Relaxed point defects in Mg2BN2Cl (C2/c)

Each is one defect in a periodic cell, named by the atoms that it adds and removes. Nearby atoms may have rearranged, and its site needn't be the most stable one. Unless it was free, the lattice is the bulk crystal's, which may come from another functional.

One interstitial N atom (B12Cl12Mg24N25, charge -3), loosely relaxed in r2SCAN:
73
Lattice="-6.7283 3.244 6.1534 9.0378 6.488 -0.0697 -6.8283 6.488 -6.0489" pbc="T T T"
Mg -0.219 10.19 -5.182
Mg -4.889 7.106 -5.122
N -4.056 8.993 -5.122
N 0.405 12.219 -5.083
B -2.807 9.017 -4.655
B 1.655 12.297 -4.618
N -1.551 8.983 -4.205
N -6.129 5.847 -4.088
Mg -0.841 7.016 -3.977
Mg 3.737 10.406 -4.021
Cl 1.601 9.281 -3.805
N -5.162 10.316 -2.2
Mg -1.534 9.172 -2.101
Mg -5.885 12.199 -2.068
Mg -5.948 5.979 -2.001
Mg -10.516 9.042 -2.009
N -0.676 13.618 -1.996
N -0.737 7.228 -1.893
N 3.842 10.514 -1.93
Cl -8.604 10.477 -1.563
Cl 0.616 3.941 -1.491
B -3.929 3.967 -1.454
B -8.448 7.17 -1.471
B 0.54 7.185 -1.509
Cl -3.937 7.215 -1.448
Cl 5.08 7.252 -1.442
Cl -3.956 13.744 -1.439
N -2.698 10.446 -1.2
N -2.656 3.952 -1.052
N 1.813 7.195 -1.109
Mg 2.528 9.172 -1.067
B -4.169 10.401 -1.138
N -7.198 7.239 -1.024
Cl 0.518 10.544 -1.019
Mg -1.919 12.273 -1.006
Mg -1.964 5.927 -0.921
Mg -6.342 9.352 -0.766
N -4.811 10.488 0.196
Mg -2.83 10.396 0.882
Mg -2.543 3.846 1.039
Mg 1.934 7.13 0.953
N 2.723 9.052 1.039
N -1.846 5.805 1.14
Mg -7.043 7.12 1.077
N -1.847 12.313 1.121
B -5.013 9.459 1.246
N -6.389 8.953 1.328
Cl -0.556 2.451 1.382
B -0.561 5.833 1.511
Cl 3.94 5.753 1.474
B 3.984 9.041 1.459
B -0.583 12.322 1.545
Cl -5.064 5.635 1.62
Cl -9.69 8.974 1.627
Cl -0.488 8.906 1.815
Mg 1.552 3.835 1.915
N 0.72 5.791 1.861
N -3.789 2.498 1.958
N -8.35 5.823 2.04
Mg 5.98 7.023 1.97
N -3.843 9.027 2.011
Mg 1.414 10.347 1.973
Mg -3.106 7.178 2.059
Mg -3.71 9.123 3.985
Mg -8.154 5.894 4.101
N 1.586 10.415 4.085
N -2.866 7.173 4.159
B -6.19 3.878 4.576
B -1.598 7.094 4.556
N -4.926 3.873 5
Mg -4.066 5.788 5.028
N -0.32 7.071 4.961
Mg 0.342 9.06 5.011

One interstitial N atom (B12Cl12Mg24N25, charge -2, atomic moments summing to 0.7 μB), relaxed in r2SCAN:
73
Lattice="-6.7283 3.244 6.1534 9.0378 6.488 -0.0697 -6.8283 6.488 -6.0489" pbc="T T T"
Mg -0.288 10.274 -5.15
Mg -4.878 7.094 -5.108
N -4.093 9.011 -5.062
N 0.399 12.263 -5.062
B -2.833 9.03 -4.624
B 1.656 12.309 -4.611
N -1.569 8.998 -4.199
N -6.124 5.827 -4.094
Mg -0.84 7.032 -4.01
Mg 3.704 10.364 -4.041
Cl 1.548 9.257 -3.898
Mg -1.482 9.165 -2.108
N -5.202 10.374 -2.095
Mg -5.918 12.282 -2.071
Mg -5.961 5.935 -2.013
Mg -10.505 9.075 -1.999
N -0.701 13.63 -1.983
N -0.73 7.208 -1.923
N 3.829 10.48 -1.948
Cl -8.562 10.472 -1.552
B -3.943 3.948 -1.466
Cl 0.59 3.966 -1.515
B -8.473 7.157 -1.473
Cl -3.966 7.219 -1.472
B 0.543 7.169 -1.524
Cl 5.069 7.25 -1.46
Cl -3.975 13.729 -1.4
N -2.675 10.428 -1.192
N -2.671 3.95 -1.058
N 1.813 7.185 -1.114
Mg 2.529 9.155 -1.06
B -4.122 10.382 -1.136
Cl 0.518 10.542 -1.079
N -7.213 7.21 -1.041
Mg -1.95 12.301 -0.995
Mg -1.975 5.924 -0.947
Mg -6.419 9.213 -0.879
N -4.653 10.421 0.222
Mg 1.957 7.104 0.944
Mg -2.586 10.293 0.938
Mg -2.542 3.846 1.026
N 2.715 9.041 1.044
N -1.845 5.808 1.123
Mg -7.041 7.135 1.067
N -1.826 12.291 1.119
N -6.36 9.004 1.224
B -4.969 9.411 1.237
Cl -0.552 2.473 1.423
Cl 3.953 5.74 1.497
B -0.564 5.837 1.507
B 3.978 9.048 1.467
B -0.56 12.328 1.539
Cl -5.077 5.647 1.592
Cl -9.654 8.977 1.608
Cl -0.518 8.949 1.754
N 0.713 5.802 1.88
N -3.795 2.523 1.967
Mg 1.519 3.842 1.983
N -8.327 5.832 2.032
Mg 5.972 7.054 1.983
N -3.818 9.009 2.007
Mg 1.439 10.356 1.986
Mg -3.113 7.134 2.074
Mg -3.696 9.128 3.997
Mg -8.165 5.894 4.099
N 1.592 10.419 4.088
N -2.894 7.168 4.167
B -6.185 3.89 4.586
B -1.626 7.112 4.572
N -4.921 3.898 5.014
N -0.35 7.11 4.982
Mg 0.347 9.088 5.042
Mg -4.119 5.832 5.081

One interstitial Mg atom (B12Cl12Mg25N24, charge +2), loosely relaxed in r2SCAN:
73
Lattice="-6.7283 3.244 6.1534 9.0378 6.488 -0.0697 -6.8283 6.488 -6.0489" pbc="T T T"
Mg -4.895 7.12 -5.049
N 0.412 12.385 -5.013
N -4.054 9.046 -4.935
Mg -0.441 10.554 -4.875
B -2.762 8.937 -4.64
B 1.683 12.341 -4.594
N -1.455 8.798 -4.321
N -6.096 5.776 -4.103
Mg 3.804 10.365 -4.109
Mg -1.013 6.781 -3.824
Mg -1.502 9.057 -2.088
Mg -5.982 5.793 -2.037
N 3.844 10.381 -2.02
Mg -10.605 9.074 -1.936
N -0.716 13.66 -1.945
N -0.777 7.126 -1.849
Cl 0.474 10.458 -1.727
N -5.341 10.649 -1.712
Cl -4.052 7.347 -1.598
B -3.947 3.871 -1.467
Cl 0.579 4.013 -1.521
B -8.493 7.097 -1.458
B 0.519 7.129 -1.503
Cl 5.066 7.176 -1.508
Cl -3.857 13.848 -1.52
Cl -8.494 10.378 -1.359
B -4.031 10.502 -1.403
N 1.809 7.188 -1.173
Mg -6.371 8.885 -1.234
Mg 2.541 9.141 -1.069
N -2.736 10.392 -1.114
N -2.688 3.915 -1.012
N -7.221 7.06 -1.046
Mg -1.908 12.319 -0.988
Mg -2.036 5.878 -0.858
Mg -6.741 11.321 0.055
Mg 2.053 7.095 0.867
Mg -7.053 7.083 0.999
N 2.726 9.051 1.014
N -6.358 9.238 0.987
Mg -2.513 10.275 1.001
Mg -2.5 3.812 1.072
N -1.781 12.212 1.078
N -1.783 5.77 1.182
Cl -5.044 5.783 1.504
B -0.492 5.83 1.511
B -5.095 9.142 1.485
B 3.985 9.088 1.468
Cl -5.044 12.318 1.486
B -0.515 12.264 1.506
Cl 4.062 5.607 1.586
Cl -9.677 8.837 1.632
Cl -0.533 8.942 1.551
Cl -0.419 2.501 1.801
N 0.804 5.833 1.855
N -3.806 2.572 2.021
N -8.289 5.799 2.01
Mg 5.994 7.149 2.039
N -3.854 9.02 1.957
Mg 1.562 3.917 2.075
Mg -3.051 7.071 2.122
Mg 1.484 10.327 2.053
Mg 1.035 6.173 3.831
Mg -3.658 9.124 4.04
Mg -8.17 5.897 4.09
N 1.593 10.424 4.137
N -2.845 7.177 4.2
B -6.184 3.943 4.649
B -1.605 7.052 4.667
N -4.919 3.978 5.084
Mg 0.354 9.14 5.14
Mg -4.171 5.909 5.156
N -0.343 6.962 5.164

One interstitial B atom (B13Cl12Mg24N24, charge +3), loosely relaxed in r2SCAN:
73
Lattice="-6.7283 3.244 6.1534 9.0378 6.488 -0.0697 -6.8283 6.488 -6.0489" pbc="T T T"
Mg -4.95 7.113 -5.11
N -4.154 9.022 -5.001
N 0.381 11.814 -4.955
B -2.933 9.061 -4.464
B 1.678 12.022 -4.517
N -6.138 5.754 -4.052
Mg -0.844 7.153 -4.036
Mg 4.106 10.556 -3.993
N -1.722 9.062 -3.896
Mg -0.992 10.905 -3.423
N -0.658 13.452 -2.168
N -0.687 7.06 -1.955
Mg -10.459 9.057 -2.028
N -5.175 10.358 -1.981
N 3.891 10.452 -1.959
Mg -5.889 12.287 -2.011
Mg -5.947 5.865 -1.921
Mg -1.87 8.697 -1.854
Cl -3.938 13.792 -1.689
B -8.458 7.057 -1.567
Cl 0.577 10.367 -1.647
Cl 0.677 4.007 -1.476
B 0.575 7.109 -1.525
B -3.92 10.397 -1.542
Cl -8.449 10.522 -1.494
B -3.885 3.896 -1.443
Cl -3.885 7.234 -1.388
Cl 5.047 7.269 -1.43
N -7.231 7.192 -1.058
N 1.838 7.171 -1.099
Mg 2.67 9.07 -1.057
N -2.641 10.464 -1.117
N -2.618 3.88 -1.037
Mg -6.477 9.148 -0.962
Mg -1.85 5.771 -0.936
Mg -2.023 12.467 -0.931
B -6.475 13.931 0.308
Cl -5.532 12.409 0.844
Mg -2.516 3.855 1.035
Mg 1.957 7.128 0.985
Mg -7.091 7.189 1.023
N 2.759 9.044 1.005
Mg -2.481 10.323 1.008
N -1.793 5.797 1.14
N -6.315 9.115 1.122
N -1.802 12.281 1.107
B 4.015 9.073 1.449
Cl -0.618 2.261 1.472
Cl 4.087 5.738 1.504
B -0.517 12.315 1.501
Cl -5.117 5.744 1.559
B -0.53 5.824 1.567
Cl -9.669 8.957 1.596
B -5.049 9.104 1.552
Mg 6.116 7.233 1.762
Cl -0.431 9.014 1.775
Mg 1.781 10.571 1.911
N -3.768 2.583 1.969
Mg 1.401 3.802 1.998
N 0.741 5.794 1.983
N -8.293 5.869 1.988
N -3.777 9.059 1.986
Mg -3.074 7.075 2.076
N 1.694 10.491 3.999
Mg -8.062 5.943 4.074
Mg -3.695 9.109 4.078
N -2.812 7.186 4.194
Mg 0.19 9.225 4.176
B -6.109 3.899 4.563
B -1.606 7.219 4.702
N -4.858 3.874 5.028
Mg -4.081 5.814 5.131
N -0.293 7.333 5.084

One interstitial B atom (B13Cl12Mg24N24, charge +2, atomic moments summing to 0.6 μB), loosely relaxed in r2SCAN:
73
Lattice="-6.7283 3.244 6.1534 9.0378 6.488 -0.0697 -6.8283 6.488 -6.0489" pbc="T T T"
N 0.507 12.123 -5.289
Mg -4.846 7.065 -5.169
N -4.218 9.024 -5.002
B 1.757 12.234 -4.747
B -3.029 8.945 -4.409
N -6.097 5.813 -4.121
Mg 3.795 10.4 -4.09
Mg -0.903 7.016 -3.957
N -1.853 8.834 -3.802
Mg -0.963 10.592 -3.737
N -0.616 13.581 -2.086
Mg -5.909 5.915 -2.026
Mg -10.443 9.082 -2.028
N 3.835 10.442 -2.024
Mg -5.848 12.363 -2.015
N -0.673 7.025 -1.883
N -5.208 10.39 -1.939
Mg -1.832 8.694 -1.762
Cl 0.472 10.4 -1.795
Cl -3.871 13.801 -1.676
B -3.937 3.897 -1.512
Cl 0.629 4.013 -1.476
B -8.405 7.122 -1.529
B 0.598 7.081 -1.495
Cl 5.09 7.283 -1.54
B -3.95 10.393 -1.499
Cl -8.454 10.525 -1.463
Cl -3.85 7.216 -1.329
N -2.678 3.886 -1.072
N -7.156 7.194 -1.06
N 1.871 7.172 -1.102
Mg 2.61 9.111 -1.053
N -2.681 10.43 -1.066
Mg -1.943 12.405 -0.995
Mg -1.852 5.74 -0.91
Mg -6.498 9.182 -0.912
B -6.632 13.974 0.41
Mg -2.587 3.859 1.021
Mg -7.013 7.104 1.011
Mg 1.954 7.12 0.981
N 2.717 9.057 1.01
Mg -2.489 10.331 1.019
N -1.814 12.288 1.078
Cl -5.332 12.551 1.06
N -1.788 5.767 1.152
N -6.316 9.072 1.162
Cl -0.671 2.334 1.496
Cl -0.492 8.993 1.544
B 3.974 9.075 1.457
B -0.535 12.335 1.481
Cl -5.045 5.734 1.621
Cl 4.18 5.712 1.559
B -0.52 5.804 1.567
Cl -9.64 8.91 1.573
B -5.048 9.092 1.583
Mg 6.159 7.245 1.859
N -3.806 2.566 1.966
Mg 1.347 3.774 2.043
N -8.303 5.846 1.953
N 0.755 5.785 1.973
N -3.774 9.069 2.001
Mg 1.549 10.428 1.951
Mg -3.026 7.096 2.093
Mg -8.1 5.961 4.028
N 1.697 10.527 4.006
Mg -3.619 9.134 4.076
N -2.785 7.205 4.204
B -6.088 3.957 4.528
B -1.554 7.211 4.665
Mg 0.386 9.297 4.807
N -4.837 3.922 4.983
Mg -4.083 5.869 5.129
N -0.245 7.296 5.058

Cl in place of one N atom (B12Cl13Mg24N23, charge +2), loosely relaxed in r2SCAN:
72
Lattice="-6.7283 3.244 6.1534 9.0378 6.488 -0.0697 -6.8283 6.488 -6.0489" pbc="T T T"
Mg -4.888 7.11 -5.203
N -4.183 9.059 -5.055
Mg -0.443 10.358 -5.104
N 0.401 12.271 -5.016
B -2.929 9.082 -4.596
B 1.676 12.304 -4.627
N -6.073 5.78 -4.197
N -1.684 9.064 -4.109
Mg 3.561 10.244 -4.144
Mg -0.847 7.178 -3.979
Mg -5.278 5.892 -2.354
N 3.907 10.39 -2.089
Mg -1.73 9.032 -2.04
Mg -10.47 9.05 -1.986
N -0.794 13.521 -1.992
N -0.69 7.259 -1.914
N -5.291 10.487 -1.924
Cl 0.436 4.037 -1.772
B 0.272 12.794 -1.702
Cl 5.114 7.295 -1.6
Cl 0.497 10.958 -1.65
B -3.894 3.877 -1.509
B 0.588 7.255 -1.53
B -4.033 10.447 -1.481
Cl -4.038 13.814 -1.473
Cl -8.57 10.433 -1.279
Cl -3.831 7.396 -1.241
N 1.865 7.246 -1.138
N -2.773 10.446 -1.053
N -2.667 3.926 -1.003
Cl -7.091 6.969 -1.047
Mg 2.849 9.043 -1.007
Mg -2.18 12.399 -0.97
Mg -1.828 5.842 -0.942
Mg -6.518 9.44 -0.762
Mg 1.96 7.127 0.954
N 2.748 9.065 1.048
Mg -2.506 10.323 1.002
Mg -2.53 3.845 1.069
N -1.804 5.795 1.129
N -1.836 12.298 1.062
N -6.351 9.06 1.23
Cl -0.49 8.999 1.334
Cl 3.951 5.714 1.416
Cl -0.536 2.478 1.535
B -0.536 5.841 1.534
B 4 9.067 1.513
B -0.582 12.342 1.525
Cl -5.024 5.685 1.582
B -5.054 9.119 1.597
Cl -5.189 12.203 1.63
N 0.739 5.827 1.927
Mg 5.921 7.056 1.929
Mg -6.908 7.168 1.854
Cl -9.659 9.052 1.934
N -3.774 2.522 2.01
Mg 1.428 3.861 2.031
N -3.786 9.076 1.984
Mg 1.469 10.348 2.012
N -8.373 5.806 2.074
Mg -3.055 7.106 2.055
Mg 0.842 5.96 3.982
N -2.951 7.2 4.133
Mg -3.638 9.155 4.062
N 1.59 10.37 4.095
Mg -8.344 5.726 4.175
B -6.172 3.879 4.558
B -1.691 7.162 4.574
N -4.898 3.922 4.956
N -0.43 7.172 5.013
Mg -4.199 5.89 5.059
Mg 0.388 9.076 5.103

Cl in place of one N atom (B12Cl13Mg24N23, charge +1, atomic moments summing to 0.6 μB), loosely relaxed in r2SCAN:
72
Lattice="-6.7283 3.244 6.1534 9.0378 6.488 -0.0697 -6.8283 6.488 -6.0489" pbc="T T T"
Mg -4.835 7.074 -5.139
Mg -0.369 10.331 -5.118
N 0.391 12.266 -5.059
N -4.149 9.042 -5.011
B -2.891 9.086 -4.563
B 1.64 12.324 -4.583
N -6.099 5.791 -4.165
N -1.632 9.079 -4.111
Mg -0.888 7.158 -3.968
Mg -5.719 5.826 -2.176
B 0.378 13.132 -2.205
Mg -10.497 9.091 -2.057
N 3.83 10.359 -2.07
N -0.85 13.593 -2.146
Mg -1.467 9.162 -2.039
Mg -1.608 2.488 -1.903
N -0.726 7.219 -1.912
N -5.235 10.456 -1.916
Cl 0.46 4.003 -1.748
B -3.962 3.885 -1.514
B 0.553 7.184 -1.525
Cl -3.965 7.301 -1.473
Cl 5.177 7.272 -1.471
Cl -8.483 10.408 -1.466
B -3.969 10.416 -1.488
Cl 0.528 10.495 -1.478
Cl -3.994 13.766 -1.485
N 1.828 7.2 -1.128
N -2.711 10.428 -1.053
N -2.722 3.962 -1.035
Mg -1.967 5.903 -0.96
Mg 2.542 9.157 -1.03
Mg -2.02 12.382 -0.992
Cl -7.215 7.028 -0.728
Mg -6.451 9.396 -0.724
Mg -2.573 3.892 1.029
Mg 1.935 7.122 0.953
N 2.673 9.08 1.039
Mg -2.479 10.34 1.007
N -1.82 5.828 1.108
N -1.781 12.306 1.059
N -6.302 9.109 1.296
Cl -0.558 2.51 1.39
Cl 3.889 5.696 1.39
B -0.551 5.837 1.52
B 3.941 9.105 1.454
Cl -5.006 5.737 1.607
Cl -0.536 8.963 1.587
Cl -5.105 12.208 1.551
B -0.543 12.344 1.566
Cl -9.563 8.99 1.68
B -5.011 9.16 1.663
Mg 5.838 7.083 1.773
N -3.827 2.571 1.931
N 0.719 5.797 1.93
Mg -6.919 7.204 1.889
Mg 1.429 3.833 2.044
N -3.737 9.103 2.034
Mg -3.106 13.529 2.003
Mg -3.027 7.134 2.103
Mg 1.448 10.357 2.06
N -8.359 5.808 2.165
Mg 0.876 5.917 3.986
Mg -3.578 9.184 4.118
N 1.628 10.375 4.131
N -2.93 7.201 4.179
B -6.139 3.885 4.599
B -1.662 7.139 4.594
N -4.865 3.928 4.998
N -0.393 7.132 5.005
Mg -4.187 5.896 5.111
Mg 0.435 9.035 5.075

Cl in place of one Mg atom (B12Cl13Mg23N24, charge +1), relaxed in r2SCAN:
72
Lattice="-6.7283 3.244 6.1534 9.0378 6.488 -0.0697 -6.8283 6.488 -6.0489" pbc="T T T"
Cl -5.115 7.216 -5.122
N -4.09 9.252 -5.109
Mg -0.317 10.267 -5.128
N 0.377 12.299 -5.044
B 1.639 12.292 -4.693
B -2.839 9.097 -4.623
N -6.082 5.722 -4.254
N -1.603 8.985 -4.161
Mg -0.89 7.01 -4.034
Mg -1.473 9.088 -2.078
Mg -5.912 12.42 -2.066
Mg -5.906 5.913 -2.01
N -0.703 7.162 -1.964
N -5.274 10.442 -1.957
N 3.794 10.444 -2.038
N -0.686 13.614 -1.966
Mg -10.489 9.022 -1.864
B 0.568 7.147 -1.561
Cl 0.507 10.48 -1.552
B -3.994 3.918 -1.486
Cl 0.507 3.919 -1.47
B -8.456 7.115 -1.478
Cl -3.947 7.279 -1.544
Cl 5.087 7.311 -1.535
B -4.004 10.387 -1.541
Cl -3.887 13.791 -1.513
N 1.842 7.181 -1.156
Cl -8.668 10.493 -1.239
N -7.192 7.168 -1.057
N -2.733 10.386 -1.131
N -2.747 3.913 -1.015
Mg -1.965 5.863 -1.012
Mg -6.518 9.155 -0.96
Mg 2.522 9.157 -1.046
Mg -1.913 12.286 -1.033
Mg 1.992 7.066 0.911
Mg -2.535 10.294 0.935
N 2.694 9.031 1.039
N -1.759 12.205 1.037
Mg -2.653 3.917 1.077
N -1.818 5.825 1.072
Mg -7.144 7.135 1.066
N -6.317 9.063 1.093
Cl 4.006 5.739 1.492
B -0.551 5.854 1.492
B -5.055 9.093 1.514
B 3.926 9.08 1.547
B -0.502 12.21 1.485
Cl -5.004 12.277 1.549
Cl -5.056 5.738 1.648
Cl -0.562 8.943 1.606
Cl -0.715 2.558 1.739
N 0.718 5.826 1.914
Cl -9.378 8.648 1.866
N -3.79 9.069 1.942
Mg 1.373 3.866 2.017
N -8.288 5.697 2.019
Mg -3.044 7.139 2.022
Mg 5.965 7.142 2.019
Mg 1.442 10.277 2.026
Mg -2.913 13.533 2.037
N -3.876 2.605 2.126
Mg -3.614 9.191 3.995
Mg -8.259 5.908 4.078
N -2.884 7.236 4.095
N 1.569 10.411 4.174
B -1.63 7.16 4.542
B -6.311 3.911 4.821
N -0.373 7.15 4.997
Mg -4.122 6 5.073
Mg 0.24 9.106 5.071
N -5.008 3.897 5.319

Cl in place of one Mg atom (B12Cl13Mg23N24, charge -1), loosely relaxed in r2SCAN:
72
Lattice="-6.7283 3.244 6.1534 9.0378 6.488 -0.0697 -6.8283 6.488 -6.0489" pbc="T T T"
N -4.035 9.42 -5.082
Mg -0.385 10.297 -5.132
N 0.349 12.255 -4.997
B -2.842 9.2 -4.592
B 1.551 12.221 -4.451
N -1.584 9.032 -4.113
Mg -0.868 7.104 -4.005
Mg 3.696 10.301 -3.984
N -6.246 5.66 -3.862
Mg -1.445 9.153 -2.062
Mg -10.397 9.184 -2.02
Mg -5.999 12.364 -2.039
N -0.677 7.225 -1.915
N -5.247 10.427 -1.92
N 3.82 10.392 -1.908
N -0.702 13.698 -1.948
Mg -5.898 5.902 -1.843
Cl 0.485 4.025 -1.613
Cl 5.112 7.23 -1.591
Cl -4.012 13.739 -1.595
B 0.587 7.164 -1.51
B -3.973 10.419 -1.523
Cl 0.577 10.494 -1.501
B -3.949 3.858 -1.432
B -8.481 7.173 -1.426
Cl -3.93 7.286 -1.39
Cl -8.475 10.489 -1.254
Mg -1.927 5.84 -1.063
N 1.861 7.152 -1.101
N -2.704 10.462 -1.109
N -2.679 3.877 -1.039
N -7.229 7.197 -0.968
Mg 2.551 9.109 -0.978
Mg -2.004 12.429 -0.996
Mg -6.459 9.134 -0.915
Cl -12.184 9.724 0.599
Mg -2.529 3.845 1.008
Mg 2.01 7.032 0.981
Mg -2.559 10.34 0.96
N -1.825 5.797 1.054
Mg -7.211 7.207 1.139
N 2.701 9.01 1.086
N -6.314 9.099 1.145
N -1.844 12.292 1.083
Cl -5.133 5.772 1.492
B -0.565 5.824 1.495
Cl 4.036 5.819 1.525
Cl -0.584 8.947 1.47
B 3.971 9.064 1.498
Cl -5.052 12.231 1.539
B -0.573 12.273 1.495
B -5.051 9.107 1.555
Cl -0.625 2.489 1.678
N 0.694 5.792 1.939
N -3.794 2.571 1.966
Mg 1.408 3.811 2.044
N -8.35 5.714 1.982
Mg -3.096 7.085 2.013
Mg 5.991 7.128 2.018
N -3.781 9.064 1.964
Mg 1.404 10.285 1.993
Cl -9.329 8.717 2.066
Mg -3.62 9.134 4.032
Mg -8.217 5.862 4.051
N -2.914 7.178 4.081
N 1.565 10.412 4.069
B -6.174 3.985 4.402
B -1.662 7.157 4.539
N -4.863 4.089 4.658
N -0.404 7.179 4.995
Mg 0.394 9.103 5.111
Mg -4.163 5.942 5.17

Cl in place of one Mg atom (B12Cl13Mg23N24, charge -3), relaxed in r2SCAN:
72
Lattice="-6.7283 3.244 6.1534 9.0378 6.488 -0.0697 -6.8283 6.488 -6.0489" pbc="T T T"
N -4.028 9.302 -5.097
Mg -0.374 10.35 -5.144
N 0.359 12.26 -5.059
B -2.831 9.174 -4.582
B 1.516 12.276 -4.346
N -1.577 9.097 -4.069
Mg 3.686 10.552 -3.982
Mg -0.771 7.216 -3.919
Cl -2.437 5.518 -3.785
N -6.444 5.733 -3.56
Cl -4.148 13.648 -2.106
Mg -10.515 9.144 -1.995
Mg -1.457 9.269 -2.004
N -0.7 13.598 -2.039
N -5.243 10.404 -1.941
N 3.837 10.395 -1.852
N -0.677 7.34 -1.823
Cl 0.477 4.124 -1.657
Mg -6.014 5.877 -1.665
Cl 5.129 7.225 -1.675
B -3.983 10.482 -1.499
B -3.935 3.846 -1.391
B -8.52 7.152 -1.431
B 0.588 7.235 -1.435
Cl -3.954 7.351 -1.38
Cl -8.45 10.486 -1.36
Cl 0.589 10.474 -1.369
Mg -1.957 5.86 -1.109
N 1.867 7.173 -1.056
N -2.728 10.592 -1.05
N -2.662 3.866 -1.006
Mg 2.579 9.112 -0.95
Mg -6.457 9.121 -0.896
N -7.323 7.258 -0.845
Mg -2.104 12.68 -0.801
Cl -11.457 8.524 0.18
Mg -2.525 3.813 1.024
N -1.883 5.799 1.05
Mg -2.559 10.365 1.018
Mg 1.989 7.052 1.064
N 2.706 9.03 1.104
Cl 4.026 5.753 1.232
Mg -7.282 7.29 1.227
N -6.309 9.177 1.169
Cl -5.194 5.845 1.317
N -1.868 12.25 1.274
Cl -5.059 12.276 1.426
Cl -0.575 2.475 1.527
B -0.613 5.781 1.453
Cl -0.564 8.922 1.516
B 3.986 9.049 1.489
B -5.049 9.147 1.579
B -0.589 12.247 1.625
N -3.774 2.492 1.921
N 0.65 5.707 1.871
Mg 1.423 3.75 2.014
Mg -3.163 7.063 2.027
Mg 5.97 7.05 1.969
N -3.785 9.071 1.996
Mg 1.434 10.308 2.049
N -8.343 5.732 2.052
Mg 0.709 5.795 3.955
Mg -8.186 5.843 4.122
N -2.927 7.196 4.085
Mg -3.625 9.145 4.078
N 1.587 10.414 4.123
N -4.825 4.299 4.221
B -6.109 4.078 4.285
B -1.673 7.167 4.531
N -0.413 7.163 4.974
Mg -4.168 5.907 5.131
Mg 0.459 9.091 5.117

Cl in place of one Mg atom (B12Cl13Mg23N24, charge -2, atomic moments summing to 0.7 μB), loosely relaxed in r2SCAN:
72
Lattice="-6.7283 3.244 6.1534 9.0378 6.488 -0.0697 -6.8283 6.488 -6.0489" pbc="T T T"
Mg -0.384 10.33 -5.159
N -4.031 9.31 -5.103
N 0.37 12.282 -5.083
B -2.832 9.173 -4.591
B 1.511 12.277 -4.382
N -1.578 9.088 -4.081
Mg 3.707 10.496 -3.972
Mg -0.796 7.2 -3.919
Cl -2.438 5.493 -3.795
N -6.461 5.695 -3.554
Cl -4.147 13.663 -2.065
Mg -10.474 9.135 -1.977
Mg -1.439 9.274 -2.016
N -0.697 13.619 -2.01
N -5.246 10.396 -1.936
N 3.832 10.389 -1.858
N -0.679 7.333 -1.83
Cl 0.474 4.105 -1.66
Cl 5.128 7.238 -1.677
Mg -5.968 5.874 -1.633
B -3.982 10.475 -1.505
B -3.941 3.844 -1.385
B -8.512 7.148 -1.406
B 0.587 7.227 -1.441
Cl -8.457 10.484 -1.364
Cl 0.621 10.49 -1.395
Cl -3.969 7.348 -1.348
Mg -1.957 5.858 -1.105
N 1.867 7.159 -1.061
N -2.725 10.59 -1.063
N -2.672 3.861 -0.992
Mg -6.461 9.119 -0.895
Mg 2.577 9.099 -0.948
N -7.302 7.234 -0.846
Mg -2.127 12.678 -0.839
Cl -11.551 8.66 0.24
Mg -2.522 3.83 1.039
N -1.862 5.805 1.046
Mg -2.552 10.375 0.999
Mg 2.021 7.025 1.054
N 2.708 9.021 1.108
Cl 4.085 5.748 1.244
Mg -7.26 7.273 1.235
N -6.322 9.17 1.172
N -1.86 12.28 1.226
Cl -5.185 5.813 1.395
Cl -5.034 12.307 1.414
Cl -0.575 2.444 1.538
B -0.592 5.784 1.452
Cl -0.573 8.918 1.516
B 3.984 9.054 1.504
B -5.056 9.155 1.571
B -0.584 12.258 1.597
N 0.67 5.705 1.875
N -3.779 2.525 1.954
Mg 1.426 3.744 2.02
N -8.346 5.719 2.048
Mg -3.138 7.09 1.995
Mg 5.975 7.086 1.986
N -3.788 9.09 1.977
Mg 1.413 10.296 2.01
Mg 0.724 5.794 3.955
Mg -8.21 5.856 4.116
N -2.929 7.202 4.065
Mg -3.626 9.153 4.054
N 1.571 10.412 4.121
B -6.144 4.056 4.31
N -4.841 4.273 4.286
B -1.679 7.161 4.519
N -0.42 7.158 4.967
Mg -4.175 5.954 5.133
Mg 0.39 9.082 5.064
